Relaxed surfaces of V2C (Pbcn)

Miller indices refer to the conventional cell with roughly a = 4.6 Å, b = 5.7 Å, c = 5.0 Å. A slab's termination, or an adsorbate's site, needn't be the most stable one. Unless it was free, the lattice is the bulk crystal's, which may come from another functional.

A (100) slab (8 C and 16 V atoms), relaxed in r2SCAN:
24
Lattice="5.0028 0 0 0 5.7376 0 0 0 23.5821" pbc="T T F"
C 3.75 0.65 7.56
V 4.619 2.124 8.446
V 2.053 3.606 8.447
V 2.134 0.538 8.52
V 4.715 5.019 8.458
C 1.291 2.127 9.494
C 3.728 3.585 9.502
V 0.381 0.687 10.638
V 0.386 3.554 10.646
V 2.876 5.063 10.624
V 2.883 2.199 10.683
C 3.754 0.725 11.795
C 1.249 5.012 11.787
V 4.617 2.183 12.936
V 2.12 3.539 12.899
V 4.622 5.05 12.945
V 2.127 0.674 12.958
C 1.275 2.153 14.081
C 3.712 3.611 14.088
V 0.288 0.718 15.124
V 2.95 2.132 15.136
V 0.384 3.614 15.136
V 2.869 5.2 15.062
C 1.253 5.088 16.023

A (100) slab with Cl added as an adsorbate (16 C, 1 Cl and 32 V atoms), relaxed in r2SCAN with the first 26 atoms held:
49
Lattice="5.0028 5.7376 0 -5.0028 5.7376 0 0 0 23.5821" pbc="T T F"
C -1.253 6.388 6.31
C 3.75 6.388 6.31
V -0.384 2.124 7.196
V -2.95 3.606 7.197
V 2.053 3.606 7.197
V -0.288 5.019 7.208
V -0.384 7.861 7.196
V -0.288 10.757 7.208
V -2.869 6.275 7.27
V 2.134 6.275 7.27
C 1.291 2.127 8.244
C 1.291 7.864 8.244
C -1.275 3.585 8.252
C -1.275 9.322 8.252
V 0.381 0.687 9.388
V 0.386 3.554 9.396
V -2.127 5.063 9.374
V 2.876 5.063 9.374
V 0.381 6.425 9.388
V -2.12 7.936 9.433
V 2.883 7.936 9.433
V 0.386 9.292 9.396
C -3.754 5.012 10.537
C 1.249 5.012 10.537
C -1.249 6.463 10.545
C 3.754 6.463 10.545
V -0.369 7.898 11.64
V -0.43 2.205 11.714
V 2.114 3.548 11.678
V -0.362 5.053 11.687
V 2.12 6.429 11.695
V -2.921 3.594 11.773
V -2.87 6.398 11.768
V -0.37 10.85 11.773
C 1.278 2.167 12.842
C -1.239 9.331 12.758
C -1.282 3.609 12.891
C 1.278 7.873 12.884
C -3.767 4.989 13.104
V 3.119 7.555 13.69
V -1.956 5.216 13.822
V 0.355 6.391 13.834
V 0.377 3.622 13.923
V 0.291 9.23 13.892
V 0.469 0.803 14.008
V 2.894 4.984 14.024
V -2.082 8.028 13.998
C 1.241 5.064 14.874
Cl -2.818 6.544 15.725

A (100) slab (16 C and 32 V atoms), relaxed in r2SCAN with the first 26 atoms held:
48
Lattice="5.0028 5.7376 0 -5.0028 5.7376 0 0 0 23.5821" pbc="T T F"
C -1.253 6.388 6.31
C 3.75 6.388 6.31
V -0.384 2.124 7.196
V -2.95 3.606 7.197
V 2.053 3.606 7.197
V -0.288 5.019 7.208
V -0.384 7.861 7.196
V -0.288 10.757 7.208
V -2.869 6.275 7.27
V 2.134 6.275 7.27
C 1.291 2.127 8.244
C 1.291 7.864 8.244
C -1.275 3.585 8.252
C -1.275 9.322 8.252
V 0.381 0.687 9.388
V 0.386 3.554 9.396
V -2.127 5.063 9.374
V 2.876 5.063 9.374
V 0.381 6.425 9.388
V -2.12 7.936 9.433
V 2.883 7.936 9.433
V 0.386 9.292 9.396
C -3.754 5.012 10.537
C 1.249 5.012 10.537
C -1.249 6.463 10.545
C 3.754 6.463 10.545
V -0.429 2.221 11.686
V 2.135 3.56 11.66
V -0.361 5.056 11.691
V -2.869 6.395 11.747
V 2.118 6.43 11.699
V -0.373 7.897 11.655
V -2.915 3.594 11.778
V -0.367 10.846 11.774
C 1.276 2.175 12.78
C -1.241 9.326 12.794
C -1.261 3.612 12.905
C 1.273 7.878 12.894
C -3.743 4.989 13.128
V 3.106 7.574 13.706
V -1.927 5.267 13.792
V 0.35 6.404 13.882
V -2.106 7.962 13.926
V 0.309 9.25 13.913
V 0.474 0.836 13.96
V 0.409 3.568 13.96
V 2.87 4.997 14.024
C 1.212 5.056 14.891
